Relaxed structures from a DFT study of these cases:
- Hf(NO3)4 adsorbed on bare C54-TiSi2(001)
- the reaction Hf(NO3)4 → HfN3O10* + NO2* (in which further bonds part too) on bare C54-TiSi2(001)

They can include metastable forms and reference structures, such as a clean host or a free molecule. Learned potentials proposed many of the starting structures, and made any amorphous part.

A slab (HfN4O12Si64Ti32), relaxed in r2SCAN+rVV10 with the first 48 atoms held:
113
Lattice="12.5473 0 0 -1.763 12.492 0 0 0 27.5" pbc="T T F"
Si 4.962 0.254 6
Ti 2.242 0.781 6
Si 12.07 1.307 6
Si 9.447 1.816 6
Ti 6.727 2.342 6
Si 4.008 2.869 6
Si 1.384 3.377 6
Ti 11.212 3.904 6
Si 8.493 4.43 6
Si 5.869 4.939 6
Ti 3.15 5.465 6
Si 0.43 5.992 6
Si 10.354 6.5 6
Ti 7.634 7.027 6
Si 4.915 7.553 6
Si 2.292 8.062 6
Ti -0.428 8.588 6
Si 9.4 9.115 6
Si 6.776 9.623 6
Ti 4.057 10.15 6
Si 1.338 10.676 6
Si -1.286 11.184 6
Ti 8.542 11.711 6
Si 5.822 12.238 6
Ti 0 0 8.127
Si 9.828 0.527 8.127
Si 7.204 1.035 8.127
Ti 4.485 1.562 8.127
Si 1.765 2.088 8.127
Si 11.689 2.596 8.127
Ti 8.97 3.123 8.127
Si 6.25 3.65 8.127
Si 3.627 4.158 8.127
Ti 0.907 4.684 8.127
Si 10.735 5.211 8.127
Si 8.112 5.719 8.127
Ti 5.392 6.246 8.127
Si 2.673 6.773 8.127
Si 0.049 7.281 8.127
Ti 9.877 7.808 8.127
Si 7.158 8.334 8.127
Si 4.534 8.842 8.127
Ti 1.814 9.369 8.127
Si -0.905 9.896 8.127
Si 9.019 10.404 8.127
Ti 6.299 10.93 8.127
Si 3.58 11.457 8.127
Si 0.956 11.965 8.127
Si 3.683 0.459 10.245
Si 0.77 1.1 10.24
Si 1.829 5.692 10.244
Ti 8.049 9.356 10.202
Si 9.798 11.517 10.195
Ti 4.521 12.486 10.226
Ti 10.775 1.565 10.31
Si 8.062 2.018 10.304
Si 5.458 2.527 10.332
Ti 2.721 3.081 10.348
Si -0.016 3.701 10.256
Si 9.867 4.141 10.28
Ti 7.194 4.666 10.334
Si 4.497 5.163 10.268
Ti 11.641 6.286 10.328
Si 6.297 7.305 10.269
Ti 3.594 7.802 10.31
Si 0.861 8.386 10.27
Si 10.77 8.898 10.27
Si 5.301 9.953 10.277
Si 2.725 10.447 10.251
Ti 0.016 10.953 10.337
Si 7.236 12.012 10.255
Si 8.939 6.826 10.371
Si 2.102 0.559 12.057
Si 7.183 10.54 12.196
Si -0.313 4.918 12.315
Ti 1.466 7.057 12.339
Si 2.964 9.254 12.314
Ti 9.998 10.29 12.293
Ti 0.464 2.473 12.433
Si 10.348 2.999 12.364
Si 7.823 3.194 12.392
Ti 5.093 3.876 12.411
Si 2.22 4.58 12.425
Si 6.665 6.192 12.408
Si 4.148 6.297 12.387
Si -1.07 7.757 12.43
Ti 5.6 8.582 12.389
Si 5.999 1.227 12.463
Ti 9.38 5.438 12.483
Si 8.208 8.222 12.512
Si 4.952 11.322 12.507
Si 0.466 9.568 12.585
Ti 2.379 11.682 12.555
Ti 8.81 0.667 12.74
O 8.327 11.434 12.935
Si 3.09 2.477 13.024
Si 11.976 0.499 13.67
O 9.109 9.054 13.69
O 10.746 11.416 13.746
O 10.021 6.24 14.105
N 10.935 7.239 14.066
N 0.573 10.311 14.31
O 1.466 11.283 14.278
O 9.444 0.774 14.539
N 10.705 0.329 14.89
O 10.965 7.977 15.142
Hf 10.205 9.989 15.278
O -0.201 10.32 15.345
O 8.941 11.636 15.564
O 8.713 9.127 16.66
O 10.596 9.856 17.402
N 9.452 9.309 17.698
O 9.138 9.013 18.802

A slab (HfN4O12Si64Ti32), relaxed in r2SCAN+rVV10 with the first 48 atoms held:
113
Lattice="12.5473 0 0 -1.763 12.492 0 0 0 27.5" pbc="T T F"
Si 4.962 0.254 6
Ti 2.242 0.781 6
Si 12.07 1.307 6
Si 9.447 1.816 6
Ti 6.727 2.342 6
Si 4.008 2.869 6
Si 1.384 3.377 6
Ti 11.212 3.904 6
Si 8.493 4.43 6
Si 5.869 4.939 6
Ti 3.15 5.465 6
Si 0.43 5.992 6
Si 10.354 6.5 6
Ti 7.634 7.027 6
Si 4.915 7.553 6
Si 2.292 8.062 6
Ti -0.428 8.588 6
Si 9.4 9.115 6
Si 6.776 9.623 6
Ti 4.057 10.15 6
Si 1.338 10.676 6
Si -1.286 11.184 6
Ti 8.542 11.711 6
Si 5.822 12.238 6
Ti 0 0 8.127
Si 9.828 0.527 8.127
Si 7.204 1.035 8.127
Ti 4.485 1.562 8.127
Si 1.765 2.088 8.127
Si 11.689 2.596 8.127
Ti 8.97 3.123 8.127
Si 6.25 3.65 8.127
Si 3.627 4.158 8.127
Ti 0.907 4.684 8.127
Si 10.735 5.211 8.127
Si 8.112 5.719 8.127
Ti 5.392 6.246 8.127
Si 2.673 6.773 8.127
Si 0.049 7.281 8.127
Ti 9.877 7.808 8.127
Si 7.158 8.334 8.127
Si 4.534 8.842 8.127
Ti 1.814 9.369 8.127
Si -0.905 9.896 8.127
Si 9.019 10.404 8.127
Ti 6.299 10.93 8.127
Si 3.58 11.457 8.127
Si 0.956 11.965 8.127
Ti 6.276 0.002 10.245
Si 3.598 0.488 10.238
Si 8.011 2.107 10.225
Si 6.329 7.307 10.234
Ti -0.008 10.91 10.195
Si 9.853 11.402 10.243
Si 7.237 11.964 10.232
Si 0.857 0.982 10.273
Ti 10.752 1.547 10.269
Si 9.887 4.188 10.261
Si 4.502 5.164 10.256
Ti -0.843 6.238 10.255
Si 8.972 6.737 10.266
Si 0.898 8.361 10.338
Si 10.853 8.783 10.272
Ti 8.094 9.371 10.265
Si 5.365 9.943 10.264
Si 2.721 10.42 10.257
Ti 2.649 3.075 10.353
Si -0.026 3.687 10.364
Ti 7.176 4.711 10.361
Si 1.906 5.704 10.363
Ti 3.641 7.8 10.35
Si 5.335 2.685 10.477
Si 2.575 1.317 12.197
Si 10.307 3.031 12.325
Si 7.842 3.233 12.321
Si 8.613 7.942 12.319
Ti 5.946 8.69 12.329
Si 7.61 10.807 12.343
Si 11.273 0.047 12.353
Ti 8.722 0.84 12.352
Si 11.211 7.524 12.403
Si 3.266 9.344 12.431
Si 0.477 9.738 12.39
Ti 10.275 10.044 12.393
Si 5.103 11.252 12.448
Ti 2.241 11.735 12.444
Si -0.62 11.974 12.445
Si 6.231 1.181 12.488
Si -0.409 5.017 12.47
Si 6.735 6.277 12.474
Si 4.313 6.534 12.483
Ti 1.385 7.073 12.546
Ti 0.249 2.245 12.579
Si 2.285 4.483 12.556
Ti 9.385 5.443 12.552
O 3.989 4.912 13.143
Ti 4.511 2.803 13.401
O 3.602 1.078 13.499
N 3.114 7.033 13.846
O 2.575 8.364 13.76
N 2.3 3.505 14.119
O 1.201 2.675 14.171
N 7.069 5.805 14.181
O 8.317 5.362 14.283
O 5.089 3.213 14.965
O 3.436 6.769 15.124
O 6.275 5.626 15.206
O 2.497 4.149 15.317
Hf 4.328 4.984 15.656
O 4.258 6.131 17.542
O 4.633 4.021 17.6
N 4.505 5.108 18.293
O 4.604 5.158 19.473

A slab (HfN4O12Si64Ti32), relaxed in r2SCAN+rVV10 with the first 48 atoms held:
113
Lattice="12.5473 0 0 -1.763 12.492 0 0 0 27.5" pbc="T T F"
Si 4.962 0.254 6
Ti 2.242 0.781 6
Si 12.07 1.307 6
Si 9.447 1.816 6
Ti 6.727 2.342 6
Si 4.008 2.869 6
Si 1.384 3.377 6
Ti 11.212 3.904 6
Si 8.493 4.43 6
Si 5.869 4.939 6
Ti 3.15 5.465 6
Si 0.43 5.992 6
Si 10.354 6.5 6
Ti 7.634 7.027 6
Si 4.915 7.553 6
Si 2.292 8.062 6
Ti -0.428 8.588 6
Si 9.4 9.115 6
Si 6.776 9.623 6
Ti 4.057 10.15 6
Si 1.338 10.676 6
Si -1.286 11.184 6
Ti 8.542 11.711 6
Si 5.822 12.238 6
Ti 0 0 8.127
Si 9.828 0.527 8.127
Si 7.204 1.035 8.127
Ti 4.485 1.562 8.127
Si 1.765 2.088 8.127
Si 11.689 2.596 8.127
Ti 8.97 3.123 8.127
Si 6.25 3.65 8.127
Si 3.627 4.158 8.127
Ti 0.907 4.684 8.127
Si 10.735 5.211 8.127
Si 8.112 5.719 8.127
Ti 5.392 6.246 8.127
Si 2.673 6.773 8.127
Si 0.049 7.281 8.127
Ti 9.877 7.808 8.127
Si 7.158 8.334 8.127
Si 4.534 8.842 8.127
Ti 1.814 9.369 8.127
Si -0.905 9.896 8.127
Si 9.019 10.404 8.127
Ti 6.299 10.93 8.127
Si 3.58 11.457 8.127
Si 0.956 11.965 8.127
Si 3.522 0.56 10.22
Si 9.895 4.15 10.248
Ti 7.168 4.678 10.239
Ti -0.863 6.233 10.23
Si 8.963 6.734 10.222
Si 2.749 10.381 10.224
Si 10.025 11.369 10.202
Ti 6.214 0.032 10.318
Si 0.902 1.055 10.296
Si 8.047 2.122 10.344
Si 5.406 2.595 10.25
Ti 2.669 3.149 10.318
Si -0.052 3.68 10.283
Si 4.47 5.214 10.269
Si 1.834 5.754 10.259
Si 6.377 7.238 10.282
Si 0.885 8.332 10.255
Si 10.812 8.778 10.304
Ti 8.142 9.376 10.294
Ti 0.037 10.943 10.3
Si 7.03 12.118 10.256
Ti 10.761 1.532 10.353
Ti 3.631 7.788 10.358
Si 5.448 9.866 10.394
Si 8.531 11.629 11.957
Si 8.726 7.914 12.278
Si 2.886 9.149 12.331
Ti 2.186 11.705 12.291
Si 5.673 1.453 12.354
Si 3.138 1.633 12.369
Ti 0.549 2.458 12.411
Si 10.262 3.062 12.379
Si 7.59 3.441 12.398
Ti 4.89 3.881 12.366
Si 2.191 4.64 12.393
Si -0.451 4.989 12.418
Ti 9.393 5.466 12.397
Si 6.655 5.927 12.421
Ti 1.305 7.051 12.4
Si 11.238 7.429 12.427
Si 0.47 9.507 12.363
Si 4.888 11.209 12.399
Si -0.592 12.372 12.407
Ti 6.02 8.501 12.515
Si 4.05 6.322 12.563
Ti 10.421 10.034 12.569
Ti 8.517 0.903 12.723
Si 11.171 1.012 13.074
O 3.554 10.463 13.248
O 7.11 9.327 13.716
O 5.828 11.683 13.658
N 4.919 8.071 14.114
O 3.995 7.049 14.181
O 9.848 9.952 14.433
O 8.445 1.496 14.706
O 5.011 8.745 15.223
Hf 6.492 10.413 15.229
N 9.597 9.544 15.616
O 7.429 12.258 15.703
N 8.692 0.949 15.799
O 8.428 9.773 16.019
O 4.701 11.348 16.173
N 4.935 10.83 17.332
O 6.018 10.121 17.354
O 4.237 10.989 18.28

A slab (HfN4O12Si64Ti32), relaxed in r2SCAN+rVV10 with the first 48 atoms held:
113
Lattice="12.5473 0 0 -1.763 12.492 0 0 0 27.5" pbc="T T F"
Si 4.962 0.254 6
Ti 2.242 0.781 6
Si 12.07 1.307 6
Si 9.447 1.816 6
Ti 6.727 2.342 6
Si 4.008 2.869 6
Si 1.384 3.377 6
Ti 11.212 3.904 6
Si 8.493 4.43 6
Si 5.869 4.939 6
Ti 3.15 5.465 6
Si 0.43 5.992 6
Si 10.354 6.5 6
Ti 7.634 7.027 6
Si 4.915 7.553 6
Si 2.292 8.062 6
Ti -0.428 8.588 6
Si 9.4 9.115 6
Si 6.776 9.623 6
Ti 4.057 10.15 6
Si 1.338 10.676 6
Si -1.286 11.184 6
Ti 8.542 11.711 6
Si 5.822 12.238 6
Ti 0 0 8.127
Si 9.828 0.527 8.127
Si 7.204 1.035 8.127
Ti 4.485 1.562 8.127
Si 1.765 2.088 8.127
Si 11.689 2.596 8.127
Ti 8.97 3.123 8.127
Si 6.25 3.65 8.127
Si 3.627 4.158 8.127
Ti 0.907 4.684 8.127
Si 10.735 5.211 8.127
Si 8.112 5.719 8.127
Ti 5.392 6.246 8.127
Si 2.673 6.773 8.127
Si 0.049 7.281 8.127
Ti 9.877 7.808 8.127
Si 7.158 8.334 8.127
Si 4.534 8.842 8.127
Ti 1.814 9.369 8.127
Si -0.905 9.896 8.127
Si 9.019 10.404 8.127
Ti 6.299 10.93 8.127
Si 3.58 11.457 8.127
Si 0.956 11.965 8.127
Ti 6.26 0 10.247
Si 8.035 2.044 10.224
Si 0.006 3.597 10.243
Si 6.29 7.316 10.243
Si 10.796 8.869 10.23
Ti 8.075 9.387 10.235
Si 9.864 11.442 10.233
Si 3.528 0.564 10.293
Si 0.925 1.05 10.286
Ti 10.738 1.571 10.315
Si 5.415 2.577 10.332
Ti 2.697 3.11 10.25
Si 9.888 4.2 10.28
Ti 7.176 4.685 10.346
Si 4.477 5.183 10.297
Si 1.857 5.681 10.322
Ti -0.879 6.249 10.333
Si 8.925 6.817 10.293
Ti 3.604 7.806 10.318
Si 0.901 8.315 10.293
Si 5.343 9.931 10.286
Si 2.729 10.429 10.264
Ti 0.031 10.936 10.3
Si 7.234 11.937 10.281
Si 11.243 0.075 12.301
Si -0.297 4.767 12.288
Si 6.72 6.216 12.324
Si 11.103 7.745 12.304
Ti 8.557 0.771 12.379
Si 5.865 1.261 12.437
Si 3.187 1.838 12.423
Si 10.193 3.011 12.366
Si 7.701 3.207 12.375
Si 2.26 4.342 12.436
Si 4.126 6.379 12.397
Si 8.517 8.181 12.419
Ti 5.807 8.618 12.407
Si 3.103 9.269 12.369
Si 0.534 9.513 12.38
Ti 10.344 10.156 12.391
Si 7.606 10.634 12.415
Si 4.994 11.243 12.417
Ti 2.23 11.738 12.415
Si -0.493 12.342 12.372
Ti 0.389 2.327 12.532
Ti 1.364 6.976 12.537
Ti 4.997 3.895 12.6
Ti 9.414 5.551 12.569
N 7.463 3.932 14.031
O 6.092 3.922 14.217
O 9.737 5.62 14.348
O 0.902 6.823 14.512
O 12.07 2.451 14.63
O -0.276 5.029 14.881
O 8.177 3.514 15.099
N 11.497 1.443 15.248
N -0.01 6.228 15.208
Hf 10.186 3.97 15.268
O 12.03 0.377 15.377
O 10.303 1.702 15.602
O -0.56 6.796 16.116
O 11.429 3.783 17.129
O 9.462 4.633 17.194
N 10.532 4.327 17.871
O 10.65 4.53 19.033

A slab (HfN4O12Si64Ti32), relaxed in r2SCAN+rVV10 with the first 48 atoms held:
113
Lattice="12.5473 0 0 -1.763 12.492 0 0 0 27.5" pbc="T T F"
Si 4.962 0.254 6
Ti 2.242 0.781 6
Si 12.07 1.307 6
Si 9.447 1.816 6
Ti 6.727 2.342 6
Si 4.008 2.869 6
Si 1.384 3.377 6
Ti 11.212 3.904 6
Si 8.493 4.43 6
Si 5.869 4.939 6
Ti 3.15 5.465 6
Si 0.43 5.992 6
Si 10.354 6.5 6
Ti 7.634 7.027 6
Si 4.915 7.553 6
Si 2.292 8.062 6
Ti -0.428 8.588 6
Si 9.4 9.115 6
Si 6.776 9.623 6
Ti 4.057 10.15 6
Si 1.338 10.676 6
Si -1.286 11.184 6
Ti 8.542 11.711 6
Si 5.822 12.238 6
Ti 0 0 8.127
Si 9.828 0.527 8.127
Si 7.204 1.035 8.127
Ti 4.485 1.562 8.127
Si 1.765 2.088 8.127
Si 11.689 2.596 8.127
Ti 8.97 3.123 8.127
Si 6.25 3.65 8.127
Si 3.627 4.158 8.127
Ti 0.907 4.684 8.127
Si 10.735 5.211 8.127
Si 8.112 5.719 8.127
Ti 5.392 6.246 8.127
Si 2.673 6.773 8.127
Si 0.049 7.281 8.127
Ti 9.877 7.808 8.127
Si 7.158 8.334 8.127
Si 4.534 8.842 8.127
Ti 1.814 9.369 8.127
Si -0.905 9.896 8.127
Si 9.019 10.404 8.127
Ti 6.299 10.93 8.127
Si 3.58 11.457 8.127
Si 0.956 11.965 8.127
Si 3.573 0.504 10.242
Si 5.415 2.582 10.241
Si 0.117 3.562 10.224
Si 9.716 4.313 10.227
Ti 7.125 4.715 10.235
Si 4.432 5.243 10.246
Ti 8.09 9.356 10.246
Ti 0.037 10.925 10.238
Si 0.929 0.995 10.314
Ti 10.755 1.571 10.335
Si 1.806 5.762 10.264
Ti 11.663 6.229 10.343
Si 8.918 6.814 10.327
Si 6.327 7.277 10.266
Ti 3.589 7.818 10.29
Si 0.858 8.357 10.282
Si 10.815 8.831 10.256
Si 5.385 9.863 10.256
Si 2.758 10.399 10.261
Si 9.854 11.466 10.256
Si 7.235 11.948 10.329
Ti 4.536 12.484 10.319
Si 8.089 2.114 10.389
Ti 2.709 3.127 10.356
Si 11.12 3.732 11.997
Si 11.274 0.123 12.347
Si 3.327 1.639 12.334
Ti 4.891 3.911 12.332
Si 5.849 1.508 12.368
Si 7.618 3.485 12.394
Si 2.095 4.646 12.356
Si 6.636 6.016 12.356
Si 4.11 6.398 12.372
Ti 1.419 7.121 12.417
Si 11.109 7.705 12.414
Si 8.526 8.118 12.441
Ti 5.843 8.546 12.419
Si 3.115 9.232 12.384
Si 0.497 9.693 12.416
Ti 10.339 10.169 12.391
Si 7.637 10.61 12.406
Si 5.038 10.996 12.353
Ti 2.332 11.714 12.391
Si -0.378 12.174 12.408
Ti 8.424 0.662 12.561
Ti 9.351 5.528 12.619
Ti 0.614 2.241 12.654
Si -0.507 5.658 13.016
O 9.176 2.041 14.341
O 1.159 2.295 14.546
N -0.152 2.548 14.547
O 8.358 0.074 14.689
O 9.384 4.947 14.798
O -0.473 3.835 15.07
N 8.903 1.08 15.175
O 11.654 1.696 15.361
O 7.418 5.733 15.411
N 8.303 4.947 15.564
Hf 10.362 3.191 15.953
O 9.211 1.264 16.381
O 8.302 3.99 16.404
O 10.822 4.943 17.256
O 10.663 2.954 18.058
N 10.882 4.218 18.314
O 11.113 4.627 19.402

A slab (HfN4O12Si64Ti32), relaxed in r2SCAN+rVV10 with the first 48 atoms held:
113
Lattice="12.5473 0 0 -1.763 12.492 0 0 0 27.5" pbc="T T F"
Si 4.962 0.254 6
Ti 2.242 0.781 6
Si 12.07 1.307 6
Si 9.447 1.816 6
Ti 6.727 2.342 6
Si 4.008 2.869 6
Si 1.384 3.377 6
Ti 11.212 3.904 6
Si 8.493 4.43 6
Si 5.869 4.939 6
Ti 3.15 5.465 6
Si 0.43 5.992 6
Si 10.354 6.5 6
Ti 7.634 7.027 6
Si 4.915 7.553 6
Si 2.292 8.062 6
Ti -0.428 8.588 6
Si 9.4 9.115 6
Si 6.776 9.623 6
Ti 4.057 10.15 6
Si 1.338 10.676 6
Si -1.286 11.184 6
Ti 8.542 11.711 6
Si 5.822 12.238 6
Ti 0 0 8.127
Si 9.828 0.527 8.127
Si 7.204 1.035 8.127
Ti 4.485 1.562 8.127
Si 1.765 2.088 8.127
Si 11.689 2.596 8.127
Ti 8.97 3.123 8.127
Si 6.25 3.65 8.127
Si 3.627 4.158 8.127
Ti 0.907 4.684 8.127
Si 10.735 5.211 8.127
Si 8.112 5.719 8.127
Ti 5.392 6.246 8.127
Si 2.673 6.773 8.127
Si 0.049 7.281 8.127
Ti 9.877 7.808 8.127
Si 7.158 8.334 8.127
Si 4.534 8.842 8.127
Ti 1.814 9.369 8.127
Si -0.905 9.896 8.127
Si 9.019 10.404 8.127
Ti 6.299 10.93 8.127
Si 3.58 11.457 8.127
Si 0.956 11.965 8.127
Si 8.034 2.035 10.22
Ti 2.695 3.11 10.244
Si 6.292 7.309 10.243
Si 10.793 8.862 10.239
Ti 8.075 9.387 10.236
Si 9.859 11.451 10.239
Ti 4.496 12.49 10.24
Si 3.523 0.568 10.289
Si 0.916 1.061 10.284
Ti 10.736 1.575 10.319
Si 5.415 2.571 10.329
Si 0.001 3.608 10.252
Si 9.89 4.198 10.286
Ti 7.18 4.683 10.34
Si 4.486 5.17 10.285
Si 1.857 5.676 10.314
Ti -0.877 6.252 10.338
Si 8.931 6.816 10.296
Ti 3.607 7.806 10.328
Si 0.907 8.319 10.283
Si 5.347 9.934 10.288
Si 2.724 10.44 10.255
Ti 0.026 10.943 10.31
Si 7.235 11.937 10.281
Si 11.244 0.086 12.317
Si -0.341 4.792 12.305
Si 6.72 6.207 12.323
Si 11.123 7.736 12.326
Ti 8.549 0.765 12.381
Si 5.856 1.242 12.435
Si 3.179 1.842 12.421
Si 10.179 2.999 12.384
Si 7.686 3.2 12.356
Si 2.26 4.33 12.418
Si 4.155 6.345 12.376
Si 8.523 8.181 12.417
Ti 5.809 8.616 12.4
Si 3.114 9.308 12.357
Si 0.548 9.496 12.382
Ti 10.352 10.159 12.386
Si 7.608 10.628 12.416
Si 4.984 11.249 12.42
Ti 2.216 11.745 12.407
Si -0.502 12.373 12.371
Ti 0.383 2.351 12.534
Ti 1.412 6.998 12.499
Ti 4.987 3.876 12.59
Ti 9.391 5.548 12.577
N 7.43 3.859 14.031
O 6.069 3.856 14.218
O 9.624 5.572 14.377
O 1.254 6.701 14.481
O 12.074 2.536 14.638
O -0.431 5.356 14.719
O 8.143 3.404 15.082
N 0.722 5.702 15.129
Hf 10.14 3.928 15.246
N 11.617 1.506 15.324
O 12.239 0.487 15.439
O 10.442 1.695 15.762
O 1.315 5.17 16.023
O 11.428 4.058 17.057
O 9.3 4.235 17.231
N 10.433 4.206 17.864
O 10.535 4.306 19.041

A slab (HfN4O12Si64Ti32), relaxed in r2SCAN+rVV10 with the first 48 atoms held:
113
Lattice="12.5473 0 0 -1.763 12.492 0 0 0 27.5" pbc="T T F"
Si 4.962 0.254 6
Ti 2.242 0.781 6
Si 12.07 1.307 6
Si 9.447 1.816 6
Ti 6.727 2.342 6
Si 4.008 2.869 6
Si 1.384 3.377 6
Ti 11.212 3.904 6
Si 8.493 4.43 6
Si 5.869 4.939 6
Ti 3.15 5.465 6
Si 0.43 5.992 6
Si 10.354 6.5 6
Ti 7.634 7.027 6
Si 4.915 7.553 6
Si 2.292 8.062 6
Ti -0.428 8.588 6
Si 9.4 9.115 6
Si 6.776 9.623 6
Ti 4.057 10.15 6
Si 1.338 10.676 6
Si -1.286 11.184 6
Ti 8.542 11.711 6
Si 5.822 12.238 6
Ti 0 0 8.127
Si 9.828 0.527 8.127
Si 7.204 1.035 8.127
Ti 4.485 1.562 8.127
Si 1.765 2.088 8.127
Si 11.689 2.596 8.127
Ti 8.97 3.123 8.127
Si 6.25 3.65 8.127
Si 3.627 4.158 8.127
Ti 0.907 4.684 8.127
Si 10.735 5.211 8.127
Si 8.112 5.719 8.127
Ti 5.392 6.246 8.127
Si 2.673 6.773 8.127
Si 0.049 7.281 8.127
Ti 9.877 7.808 8.127
Si 7.158 8.334 8.127
Si 4.534 8.842 8.127
Ti 1.814 9.369 8.127
Si -0.905 9.896 8.127
Si 9.019 10.404 8.127
Ti 6.299 10.93 8.127
Si 3.58 11.457 8.127
Si 0.956 11.965 8.127
Si 3.572 0.509 10.222
Si 9.869 4.209 10.224
Ti 7.153 4.699 10.238
Ti -0.877 6.27 10.231
Ti 0.055 10.897 10.203
Ti 10.75 1.548 10.339
Si 8.044 2.143 10.317
Si 5.391 2.611 10.251
Si -0.056 3.68 10.304
Si 4.439 5.207 10.273
Si 1.819 5.744 10.283
Si 8.947 6.762 10.251
Si 6.337 7.25 10.282
Ti 3.618 7.799 10.306
Si 0.881 8.352 10.266
Si 10.818 8.824 10.299
Ti 8.08 9.369 10.316
Si 5.397 9.872 10.26
Si 2.769 10.382 10.256
Si 9.901 11.386 10.269
Si 7.227 11.981 10.284
Ti 4.516 12.486 10.327
Si 0.916 0.981 10.368
Ti 2.665 3.145 10.395
Si 5.781 1.465 12.343
Si 3.149 1.585 12.301
Si 10.222 3.091 12.278
Si 8.602 7.923 12.339
Si 11.307 0.098 12.431
Si 7.631 3.5 12.431
Ti 4.925 3.884 12.403
Si -0.377 5.03 12.384
Ti 9.428 5.481 12.415
Si 6.699 5.949 12.417
Si 4.065 6.367 12.408
Ti 1.348 7.087 12.405
Si 11.215 7.523 12.384
Ti 5.877 8.549 12.39
Si 3.1 9.197 12.386
Si 0.549 9.661 12.361
Si 7.623 10.84 12.399
Si 5.055 10.997 12.378
Ti 2.336 11.716 12.367
Si -0.334 12.026 12.413
Ti 8.525 0.848 12.486
Ti 0.329 2.395 12.543
Ti 10.391 10.12 12.531
Si 2.157 4.596 12.592
O 11.85 0.979 13.749
N 1.43 2.836 14.304
O 2.3 3.956 14.266
O 8.893 1.161 14.361
O 0.094 3.266 14.538
O 10.326 10.216 14.676
O 1.713 1.964 15.296
N 10.384 11.286 15.325
N 8.996 1.597 15.549
O -1.068 11.885 15.504
Hf 12.227 1.458 15.712
O 9.347 11.86 15.738
O 10.196 1.968 15.861
O -0.232 2.984 17.33
O 0.002 0.896 17.789
N -0.033 2.116 18.253
O 0.111 2.375 19.402

A slab (HfN4O12Si64Ti32), relaxed in r2SCAN+rVV10 with the first 48 atoms held:
113
Lattice="12.5473 0 0 -1.763 12.492 0 0 0 27.5" pbc="T T F"
Si 4.962 0.254 6
Ti 2.242 0.781 6
Si 12.07 1.307 6
Si 9.447 1.816 6
Ti 6.727 2.342 6
Si 4.008 2.869 6
Si 1.384 3.377 6
Ti 11.212 3.904 6
Si 8.493 4.43 6
Si 5.869 4.939 6
Ti 3.15 5.465 6
Si 0.43 5.992 6
Si 10.354 6.5 6
Ti 7.634 7.027 6
Si 4.915 7.553 6
Si 2.292 8.062 6
Ti -0.428 8.588 6
Si 9.4 9.115 6
Si 6.776 9.623 6
Ti 4.057 10.15 6
Si 1.338 10.676 6
Si -1.286 11.184 6
Ti 8.542 11.711 6
Si 5.822 12.238 6
Ti 0 0 8.127
Si 9.828 0.527 8.127
Si 7.204 1.035 8.127
Ti 4.485 1.562 8.127
Si 1.765 2.088 8.127
Si 11.689 2.596 8.127
Ti 8.97 3.123 8.127
Si 6.25 3.65 8.127
Si 3.627 4.158 8.127
Ti 0.907 4.684 8.127
Si 10.735 5.211 8.127
Si 8.112 5.719 8.127
Ti 5.392 6.246 8.127
Si 2.673 6.773 8.127
Si 0.049 7.281 8.127
Ti 9.877 7.808 8.127
Si 7.158 8.334 8.127
Si 4.534 8.842 8.127
Ti 1.814 9.369 8.127
Si -0.905 9.896 8.127
Si 9.019 10.404 8.127
Ti 6.299 10.93 8.127
Si 3.58 11.457 8.127
Si 0.956 11.965 8.127
Si 3.565 0.527 10.229
Ti 11.637 6.289 10.221
Si 6.286 7.332 10.231
Si 0.888 8.326 10.249
Ti 8.086 9.382 10.232
Si 2.731 10.41 10.242
Si 9.859 11.438 10.248
Ti 4.527 12.458 10.196
Si 0.909 1.072 10.27
Si 8.057 2.044 10.286
Si 5.464 2.545 10.343
Si 9.881 4.185 10.268
Ti 7.193 4.687 10.345
Si 4.487 5.177 10.287
Si 1.836 5.702 10.259
Si 8.918 6.82 10.274
Ti 3.599 7.811 10.317
Si 10.808 8.834 10.267
Si 5.368 9.915 10.279
Ti 0.024 10.928 10.319
Si 7.254 11.936 10.319
Ti 10.752 1.57 10.354
Ti 2.712 3.118 10.393
Si -0.028 3.725 10.355
Si 6.654 6.226 12.291
Ti 2.236 11.735 12.332
Si 11.335 0.052 12.362
Si 5.897 1.081 12.374
Si 10.223 3.089 12.406
Ti 9.387 5.54 12.379
Si 4.068 6.332 12.379
Ti 1.386 7.007 12.358
Si 11.196 7.578 12.4
Si 8.546 8.142 12.413
Ti 5.795 8.618 12.408
Si 3.082 9.287 12.363
Si 0.547 9.465 12.365
Ti 10.368 10.124 12.393
Si 7.642 10.57 12.429
Si 4.975 11.186 12.38
Si -0.42 12.436 12.388
Si 3.405 1.731 12.516
Ti 0.379 2.357 12.479
Si 7.685 3.252 12.494
Ti 4.99 3.9 12.535
Si 2.009 4.494 12.537
Si -0.539 5.287 12.508
Ti 8.505 0.767 12.556
O 1.342 3.421 13.655
O 6.696 3.707 13.786
N 4.086 2.504 14.039
O 4.12 3.856 14.4
O 8.613 0.864 14.503
O 4.902 1.827 14.919
O 5.845 5.684 15.515
N 8.507 1.246 15.711
Hf 5.926 3.444 15.702
O 7.623 2.109 15.914
N 7.031 5.867 15.97
O 7.584 6.928 15.952
O 7.581 4.786 16.408
O 4.435 4.078 17.204
O 5.771 2.473 17.684
N 4.77 3.187 18.079
O 4.221 3.043 19.122
